Relaxed structures from a DFT study of tricarbonyl(2,3-dimethylbutadiene)ruthenium adsorbed on amorphous Si2N2O with 1.7 NH2, 3.4 OH and 3.4 NH per nm²

They can include metastable forms and reference structures, such as a clean host or a free molecule. Learned potentials proposed many of the starting structures, and made any amorphous part.

A slab (C9H34N38O21RuSi35), relaxed in r2SCAN+rVV10 with the first 43 atoms held:
138
Lattice="10.922 0 0 0.0679 10.7905 0 0 0 33" pbc="T T F"
H 0.708 9.594 5
H 10.115 7.177 5.79
N 0.896 10.101 5.853
H 7.609 5.787 5.981
H 4.85 7.588 6.139
H 3.106 3.447 6.18
H 0.412 4.178 6.151
H 6.426 8.573 6.28
H 3.903 5.499 6.486
H 7.761 3.693 6.649
O 9.733 1.228 6.785
H 4.053 0.94 6.923
N 7.094 8.241 6.956
Si 10.594 10.637 6.956
N 2.712 3.195 7.079
Si 4.576 6.609 7.206
Si 7.427 6.565 7.23
Si 10.137 7.73 7.165
N 9.49 9.339 7.226
N 7.232 0.273 7.261
Si 1.631 9.395 7.302
H 3.095 9.39 7.338
N 7.762 3.068 7.436
Si 1.142 3.917 7.402
H 6.286 0.528 7.525
Si 8.35 1.5 7.583
N 0.922 7.84 7.628
Si 3.59 1.934 7.909
Si 7.85 9.495 7.861
N 6.018 6.035 8.082
N 8.939 6.819 8.06
N 0.775 10.541 8.269
N 3.588 7.161 8.469
O 0.424 2.97 8.571
N 1.164 5.246 8.554
Si 1.85 6.815 8.665
O 4.874 2.335 8.835
O 2.588 1.441 9.069
Si 8.107 3.356 9.133
N 8.503 1.684 9.304
N 9.365 4.446 9.44
Si 9.002 6.091 9.548
Si 0.161 4.258 9.594
Si 1.457 0.442 9.607
N 7.651 9.659 9.617
Si 6.161 5.466 9.728
N 6.685 3.828 9.955
Si 3.835 7.181 10.186
Si 7.764 0.539 10.257
Si 5.566 2.564 10.292
O 10.337 6.605 10.291
N 2.103 7.258 10.346
O 2.45 10.038 10.266
N 7.522 6.312 10.382
O 4.796 5.895 10.5
N 0.431 1.042 10.885
N 6.267 1.111 10.976
O 4.39 8.387 11.129
Si 1.804 8.784 11.061
N 0.132 9.11 11.064
O 4.595 3.359 11.302
N 0.423 4.016 11.323
Si 7.955 9.217 11.334
Si 10.422 7.643 11.547
N 8.798 10.734 11.539
Si 10.465 10.614 11.676
Si 0.835 2.413 11.871
Si 7.997 6.418 12.023
N 8.824 7.917 11.972
N 2.451 2.219 12.337
N 6.642 9.347 12.447
Si 5.931 0.195 12.475
Si 3.679 3.365 12.607
Si 3.985 8.986 12.649
Si 10.743 5.076 12.699
N 8.983 5.158 12.743
N 0.365 6.744 12.697
N 2.306 8.692 12.711
N 4.316 10.69 12.77
O 3.164 4.808 13.106
O 10.903 2.145 13.269
N 6.866 6.452 13.277
O 10.73 10.465 13.303
Si 3.249 1.129 13.438
O 6.607 1.045 13.707
Si 6.435 8.09 13.717
Si 1.379 7.675 13.763
N 4.364 2.431 13.898
O 6.747 3.773 13.921
N 4.759 8.185 13.923
Si 7.722 5.073 13.981
Si 0.331 0.871 14.233
N 0.585 4.582 14.157
H 4.236 7.404 14.314
Si 6.014 2.394 14.406
N 2.011 0.681 14.535
H 0.327 3.675 14.516
Si 2.23 5.007 14.461
H 10.796 9.102 14.503
N 2.355 6.674 14.754
O 0.497 8.471 14.892
O 7.286 8.471 15.063
H 2.293 10.779 15.243
H 3.358 3.401 15.449
H 7.79 7.73 15.427
N 8.373 5.344 15.532
H 9.381 5.431 15.578
H 9.537 0.882 15.65
O 10.497 0.944 15.663
O 2.771 4.128 15.718
H 2.351 6.959 15.726
N 6.313 2.277 16.081
O 5.302 5.837 16.235
O 4.606 10.423 16.194
H 8.025 4.817 16.319
H 6.057 1.413 16.536
H 6.046 3.06 16.66
C 4.906 6.679 16.91
C 4.56 9.484 16.854
H 1.09 9.091 17.092
H 0.898 7.014 17.273
H 1.827 5.562 17.717
H 1.768 10.548 17.838
C 1.381 9.547 18.038
C 1.384 6.486 18.093
Ru 4.389 8.063 18.119
H 0.472 9.675 18.635
H 0.601 6.201 18.803
C 2.401 7.317 18.816
C 2.377 8.743 18.818
C 6.105 8.211 18.94
H 3.571 5.628 19.442
O 7.115 8.318 19.468
H 3.482 10.466 19.468
C 3.465 6.7 19.568
C 3.406 9.391 19.581
H 3.685 7.045 20.572
H 3.655 9.03 20.571

A slab (C9H34N38O21RuSi35), relaxed in r2SCAN+rVV10 with the first 43 atoms held:
138
Lattice="10.922 0 0 0.0679 10.7905 0 0 0 33" pbc="T T F"
H 0.708 9.594 5
H 10.115 7.177 5.79
N 0.896 10.101 5.853
H 7.609 5.787 5.981
H 4.85 7.588 6.139
H 3.106 3.447 6.18
H 0.412 4.178 6.151
H 6.426 8.573 6.28
H 3.903 5.499 6.486
H 7.761 3.693 6.649
O 9.733 1.228 6.785
H 4.053 0.94 6.923
N 7.094 8.241 6.956
Si 10.594 10.637 6.956
N 2.712 3.195 7.079
Si 4.576 6.609 7.206
Si 7.427 6.565 7.23
Si 10.137 7.73 7.165
N 9.49 9.339 7.226
N 7.232 0.273 7.261
Si 1.631 9.395 7.302
H 3.095 9.39 7.338
N 7.762 3.068 7.436
Si 1.142 3.917 7.402
H 6.286 0.528 7.525
Si 8.35 1.5 7.583
N 0.922 7.84 7.628
Si 3.59 1.934 7.909
Si 7.85 9.495 7.861
N 6.018 6.035 8.082
N 8.939 6.819 8.06
N 0.775 10.541 8.269
N 3.588 7.161 8.469
O 0.424 2.97 8.571
N 1.164 5.246 8.554
Si 1.85 6.815 8.665
O 4.874 2.335 8.835
O 2.588 1.441 9.069
Si 8.107 3.356 9.133
N 8.503 1.684 9.304
N 9.365 4.446 9.44
Si 9.002 6.091 9.548
Si 0.161 4.258 9.594
Si 1.458 0.44 9.608
N 7.65 9.659 9.615
Si 6.16 5.465 9.727
N 6.686 3.828 9.954
Si 3.833 7.18 10.189
Si 7.763 0.538 10.256
Si 5.565 2.566 10.291
O 10.336 6.608 10.289
N 2.103 7.259 10.347
O 2.449 10.037 10.275
N 7.521 6.31 10.38
O 4.796 5.894 10.498
N 0.43 1.042 10.884
N 6.264 1.11 10.973
O 4.388 8.375 11.149
Si 1.805 8.782 11.072
N 0.133 9.108 11.077
O 4.597 3.366 11.3
N 0.42 4.019 11.321
Si 7.956 9.215 11.329
N 8.797 10.732 11.537
Si 10.42 7.64 11.551
Si 10.464 10.616 11.68
Si 0.832 2.417 11.866
Si 7.993 6.411 12.021
N 8.819 7.912 11.972
N 2.451 2.229 12.325
N 6.637 9.347 12.437
Si 5.926 0.194 12.469
Si 3.676 3.377 12.601
Si 10.742 5.072 12.704
N 0.364 6.737 12.696
N 2.306 8.683 12.726
Si 3.984 8.982 12.666
N 8.978 5.156 12.75
N 4.312 10.69 12.777
O 3.163 4.82 13.106
O 10.896 2.152 13.26
N 6.848 6.443 13.263
O 10.727 10.475 13.307
Si 3.242 1.139 13.426
O 6.604 1.043 13.702
Si 6.452 8.091 13.707
Si 1.363 7.671 13.776
N 4.363 2.436 13.888
O 6.747 3.774 13.958
Si 7.717 5.08 13.987
N 4.778 8.211 13.958
Si 0.328 0.885 14.231
N 0.59 4.577 14.158
Si 6.008 2.387 14.409
H 4.262 7.434 14.368
N 2.008 0.706 14.53
H 0.327 3.677 14.529
Si 2.233 5.011 14.468
H 10.758 9.094 14.483
N 2.34 6.677 14.778
O 0.452 8.461 14.88
O 7.363 8.467 15.011
H 2.222 0.026 15.254
H 3.361 3.395 15.435
H 7.821 7.706 15.397
N 8.365 5.391 15.53
H 9.372 5.472 15.589
H 9.539 0.898 15.655
O 10.499 0.969 15.664
O 2.794 4.133 15.715
H 2.289 6.938 15.757
H 3.625 9.298 15.859
N 6.281 2.219 16.081
H 5.483 9.74 16.247
H 7.99 4.935 16.347
H 6.082 1.324 16.508
O 5.39 6.046 16.582
H 2.003 8.976 16.637
H 6.014 2.972 16.698
C 3.033 9.29 16.77
C 4.969 6.893 17.235
C 5.609 9.863 17.316
H 6.645 9.952 17.626
C 3.263 10.253 17.813
H 1.771 1.021 18.041
C 4.625 10.546 18.11
Ru 4.325 8.353 18.287
C 2.045 0.086 18.541
H 1.238 10.228 18.501
H 4.88 1.725 18.862
C 4.955 0.691 19.214
C 2.854 7.504 19.167
H 5.989 0.515 19.511
H 2.268 0.313 19.582
O 1.947 7.014 19.667
C 5.481 8.15 19.794
H 4.321 0.601 20.095
O 6.191 8.062 20.689

A slab (C9H34N38O21RuSi35), relaxed in r2SCAN+rVV10 with the first 43 atoms held:
138
Lattice="10.922 0 0 0.0679 10.7905 0 0 0 33" pbc="T T F"
H 0.708 9.594 5
H 10.115 7.177 5.79
N 0.896 10.101 5.853
H 7.609 5.787 5.981
H 4.85 7.588 6.139
H 3.106 3.447 6.18
H 0.412 4.178 6.151
H 6.426 8.573 6.28
H 3.903 5.499 6.486
H 7.761 3.693 6.649
O 9.733 1.228 6.785
H 4.053 0.94 6.923
N 7.094 8.241 6.956
Si 10.594 10.637 6.956
N 2.712 3.195 7.079
Si 4.576 6.609 7.206
Si 7.427 6.565 7.23
Si 10.137 7.73 7.165
N 9.49 9.339 7.226
N 7.232 0.273 7.261
Si 1.631 9.395 7.302
H 3.095 9.39 7.338
N 7.762 3.068 7.436
Si 1.142 3.917 7.402
H 6.286 0.528 7.525
Si 8.35 1.5 7.583
N 0.922 7.84 7.628
Si 3.59 1.934 7.909
Si 7.85 9.495 7.861
N 6.018 6.035 8.082
N 8.939 6.819 8.06
N 0.775 10.541 8.269
N 3.588 7.161 8.469
O 0.424 2.97 8.571
N 1.164 5.246 8.554
Si 1.85 6.815 8.665
O 4.874 2.335 8.835
O 2.588 1.441 9.069
Si 8.107 3.356 9.133
N 8.503 1.684 9.304
N 9.365 4.446 9.44
Si 9.002 6.091 9.548
Si 0.161 4.258 9.594
Si 1.458 0.44 9.607
N 7.649 9.66 9.616
Si 6.161 5.466 9.728
N 6.685 3.828 9.955
Si 3.834 7.18 10.187
Si 7.762 0.539 10.258
Si 5.564 2.566 10.293
O 10.337 6.607 10.291
N 2.103 7.258 10.347
O 2.45 10.037 10.272
N 7.521 6.313 10.382
O 4.797 5.895 10.499
N 0.429 1.042 10.881
N 6.265 1.11 10.978
O 4.389 8.382 11.137
Si 1.806 8.782 11.068
N 0.135 9.109 11.071
O 4.591 3.365 11.3
N 0.429 4.018 11.319
Si 7.956 9.215 11.331
Si 10.424 7.642 11.55
N 8.797 10.732 11.538
Si 10.464 10.614 11.677
Si 0.833 2.414 11.864
Si 8.002 6.415 12.021
N 8.825 7.917 11.972
N 2.449 2.223 12.33
N 6.639 9.339 12.443
Si 5.926 0.187 12.472
Si 3.674 3.372 12.604
Si 10.75 5.075 12.695
N 8.989 5.151 12.726
N 0.365 6.743 12.7
N 2.309 8.68 12.72
Si 3.986 8.979 12.659
N 4.311 10.685 12.772
O 3.165 4.816 13.114
O 10.895 2.15 13.257
N 6.88 6.442 13.284
O 10.727 10.471 13.304
Si 3.242 1.129 13.431
O 6.603 1.029 13.712
Si 6.443 8.082 13.713
Si 1.373 7.674 13.778
N 4.361 2.429 13.888
O 6.753 3.752 13.894
N 4.77 8.182 13.933
Si 7.734 5.047 13.963
Si 0.324 0.882 14.229
N 0.587 4.577 14.155
Si 6.008 2.386 14.391
H 4.239 7.426 14.358
N 2.003 0.694 14.531
H 0.329 3.671 14.512
Si 2.231 5.006 14.471
H 10.799 9.112 14.504
N 2.341 6.675 14.789
O 0.49 8.476 14.897
O 7.316 8.465 15.051
H 2.221 0.026 15.261
H 7.833 7.721 15.387
H 3.341 3.384 15.452
N 8.405 5.256 15.515
H 9.412 5.356 15.549
H 9.516 0.934 15.621
O 10.478 0.973 15.652
O 2.773 4.124 15.721
H 2.203 6.919 15.764
N 6.29 2.266 16.073
O 5.442 5.742 16.182
H 8.085 4.653 16.259
O 4.421 10.324 16.279
H 6.03 1.385 16.495
H 5.949 3.025 16.649
C 5.236 6.616 16.898
C 4.59 9.389 16.925
H 7.703 9.948 17.433
H 8.53 7.953 17.624
H 8.131 6.309 18.136
Ru 4.958 7.999 18.181
H 6.78 0.383 18.386
C 7.403 10.238 18.441
C 8.228 7.34 18.472
C 3.177 7.541 18.711
H 8.312 10.434 19.018
O 2.122 7.274 19.07
C 6.962 7.812 19.117
C 6.581 9.183 19.125
H 9.039 7.371 19.206
H 6.261 5.838 19.604
H 4.965 10.507 19.642
C 6.043 6.893 19.739
C 5.33 9.492 19.762
H 5.611 7.128 20.704
H 5.082 9.045 20.717

A slab (C9H34N38O21RuSi35), relaxed in r2SCAN+rVV10 with the first 43 atoms held:
138
Lattice="10.922 0 0 0.0679 10.7905 0 0 0 33" pbc="T T F"
H 0.708 9.594 5
H 10.115 7.177 5.79
N 0.896 10.101 5.853
H 7.609 5.787 5.981
H 4.85 7.588 6.139
H 3.106 3.447 6.18
H 0.412 4.178 6.151
H 6.426 8.573 6.28
H 3.903 5.499 6.486
H 7.761 3.693 6.649
O 9.733 1.228 6.785
H 4.053 0.94 6.923
N 7.094 8.241 6.956
Si 10.594 10.637 6.956
N 2.712 3.195 7.079
Si 4.576 6.609 7.206
Si 7.427 6.565 7.23
Si 10.137 7.73 7.165
N 9.49 9.339 7.226
N 7.232 0.273 7.261
Si 1.631 9.395 7.302
H 3.095 9.39 7.338
N 7.762 3.068 7.436
Si 1.142 3.917 7.402
H 6.286 0.528 7.525
Si 8.35 1.5 7.583
N 0.922 7.84 7.628
Si 3.59 1.934 7.909
Si 7.85 9.495 7.861
N 6.018 6.035 8.082
N 8.939 6.819 8.06
N 0.775 10.541 8.269
N 3.588 7.161 8.469
O 0.424 2.97 8.571
N 1.164 5.246 8.554
Si 1.85 6.815 8.665
O 4.874 2.335 8.835
O 2.588 1.441 9.069
Si 8.107 3.356 9.133
N 8.503 1.684 9.304
N 9.365 4.446 9.44
Si 9.002 6.091 9.548
Si 0.161 4.258 9.594
Si 1.456 0.441 9.61
N 7.652 9.661 9.609
Si 6.163 5.467 9.729
N 6.687 3.829 9.953
Si 3.831 7.172 10.186
Si 7.766 0.539 10.258
Si 5.567 2.569 10.289
O 10.335 6.608 10.296
N 2.1 7.253 10.347
O 2.447 10.033 10.269
N 7.524 6.309 10.389
O 4.796 5.89 10.498
N 0.432 1.038 10.893
N 6.269 1.115 10.977
O 4.387 8.372 11.132
Si 1.803 8.779 11.066
N 0.133 9.108 11.081
O 4.59 3.367 11.287
N 0.417 4.021 11.324
Si 7.96 9.207 11.311
N 8.795 10.726 11.536
Si 10.424 7.638 11.56
Si 10.462 10.612 11.688
Si 0.829 2.421 11.872
Si 8.011 6.407 12.031
N 8.823 7.915 11.975
N 2.45 2.235 12.324
Si 5.917 0.175 12.448
N 6.626 9.331 12.397
Si 3.685 3.372 12.598
Si 3.981 8.973 12.647
Si 10.744 5.072 12.722
N 0.363 6.744 12.715
N 2.309 8.675 12.716
N 4.304 10.677 12.742
N 8.984 5.155 12.765
O 3.197 4.82 13.11
O 10.898 2.145 13.267
N 6.861 6.445 13.276
O 10.695 10.467 13.323
Si 3.244 1.125 13.401
O 6.586 0.959 13.735
Si 6.445 8.087 13.671
O 6.801 3.682 13.768
Si 1.383 7.67 13.783
N 4.38 2.409 13.866
N 4.776 8.195 13.931
Si 7.674 5.044 13.971
N 0.628 4.563 14.149
Si 0.327 0.874 14.232
Si 6.035 2.368 14.361
H 4.246 7.441 14.367
N 2.012 0.66 14.491
Si 2.261 5.006 14.467
H 10.807 9.094 14.537
H 0.336 3.697 14.571
N 2.369 6.676 14.78
O 0.537 8.49 14.919
O 7.382 8.457 14.964
H 7.526 9.393 15.129
H 2.283 10.703 15.145
H 3.397 3.4 15.449
N 8.018 5.221 15.616
O 10.554 0.971 15.688
O 2.832 4.141 15.719
H 9.608 0.829 15.785
H 2.253 6.923 15.757
H 4.754 9.838 15.81
H 8.466 6.076 15.917
N 6.358 2.352 16.031
H 8.343 4.425 16.146
H 4.007 0.639 16.399
H 6.246 3.216 16.543
H 5.389 8.087 16.521
H 6.052 1.568 16.592
C 4.334 10.402 16.637
O 8.215 10.393 17.184
H 1.345 10.015 17.408
C 5.138 7.999 17.569
C 3.452 9.753 17.577
C 7.204 10.241 17.712
H 2.144 0.69 17.842
C 2.174 10.404 18.011
H 5.545 7.118 18.053
C 3.882 8.484 18.065
Ru 5.475 9.991 18.468
H 2.328 7.126 18.6
C 3.107 7.716 19.093
H 1.935 10.222 19.058
C 5.094 0.95 19.177
O 4.892 2.012 19.557
H 3.758 7.017 19.619
H 2.619 8.357 19.825
C 5.976 9.268 20.171
O 6.267 8.803 21.176
